Relaxed crystal structures

RhSiTe3 (R-3), relaxed in r2SCAN+rVV10:
{"group": "R-3", "cell": {"a": 6.755, "c": 20.086}, "sites": [["Rh", "6c", 0, 0, 0.3346], ["Si", "6c", 0, 0, 0.0566], ["Te", "18f", 0.3718, 0.0039, 0.0804]]}

SbAsTe3 (P31), relaxed in r2SCAN+rVV10:
{"group": "P3_1", "cell": {"a": 7.171, "c": 10.928}, "sites": [["Sb", "3a", 0.1267, 0.5627, 0.128], ["As", "3a", 0.4596, 0.2231, 0.1086], ["Te", "3a", 0.1181, 0.9113, -0.0089], ["Te", "3a", 0.7783, 0.2124, -0.008], ["Te", "3a", 0.4852, 0.5753, 0.0017]]}

IrSiTe3 (R-3), relaxed in r2SCAN+rVV10:
{"group": "R-3", "cell": {"a": 6.784, "c": 20.045}, "sites": [["Ir", "6c", 0, 0, 0.3347], ["Si", "6c", 0, 0, 0.0566], ["Te", "18f", 0.3723, 0.0039, 0.0798]]}

GaAlTe3 (Pcca), relaxed in r2SCAN+rVV10:
{"group": "Pcca", "cell": {"a": 6.208, "b": 6.262, "c": 17.071}, "sites": [["Al", "4d", 0.25, 0, -0.0149], ["Ga", "4d", 0.25, 0, 0.1842], ["Te", "4c", 0, 0.274, 0.25], ["Te", "8f", 0.4703, 0.2524, 0.0823]]}

GaAlTe3 (C2/m), relaxed in r2SCAN+rVV10:
{"group": "C2/m", "cell": {"a": 6.25, "b": 18.746, "c": 5.899, "beta": 89.81}, "sites": [["Ga", "4g", 0, 0.0792, 0], ["Al", "4g", 0, 0.2621, 0], ["Te", "4i", 0.242, 0, -0.2467], ["Te", "8j", 0.2229, 0.1729, 0.2614]]}

BeSiTe3 (Pcca), relaxed in r2SCAN+rVV10:
{"group": "Pcca", "cell": {"a": 5.422, "b": 6.354, "c": 17.439}, "sites": [["Be", "4d", 0.25, 0, -0.0107], ["Si", "4d", 0.25, 0, 0.1706], ["Te", "4c", 0, 0.2542, 0.25], ["Te", "8f", 0.4775, 0.2392, 0.0793]]}

MgSiTe3 (Pcca), relaxed in r2SCAN+rVV10:
{"group": "Pcca", "cell": {"a": 6.626, "b": 6.706, "c": 15.317}, "sites": [["Mg", "4d", 0.25, 0, -0.0425], ["Si", "4d", 0.25, 0, 0.1729], ["Te", "4c", 0, 0.2261, 0.25], ["Te", "8f", 0.438, 0.2574, 0.086]]}

ZnSiTe3 (Pcca), relaxed in r2SCAN+rVV10:
{"group": "Pcca", "cell": {"a": 5.939, "b": 6.372, "c": 17.03}, "sites": [["Zn", "4d", 0.25, 0, -0.0213], ["Si", "4d", 0.25, 0, 0.1736], ["Te", "4c", 0, 0.247, 0.25], ["Te", "8f", 0.4605, 0.2537, 0.0863]]}

ZnSiTe3 (C2/m), relaxed in r2SCAN+rVV10:
{"group": "C2/m", "cell": {"a": 6.058, "b": 18.228, "c": 5.922, "beta": 93.2}, "sites": [["Si", "4g", 0, 0.0863, 0], ["Zn", "4g", 0, 0.2698, 0], ["Te", "4i", 0.2273, 0, -0.2229], ["Te", "8j", 0.2264, 0.1687, 0.2683]]}

ZnSiTe3 (C2/m), relaxed in r2SCAN:
{"group": "C2/m", "cell": {"a": 6.029, "b": 18.477, "c": 6.39, "beta": 92.97}, "sites": [["Si", "4g", 0, 0.0864, 0], ["Zn", "4g", 0, 0.2689, 0], ["Te", "4i", 0.2199, 0, -0.2124], ["Te", "8j", 0.2241, 0.1686, 0.2482]]}
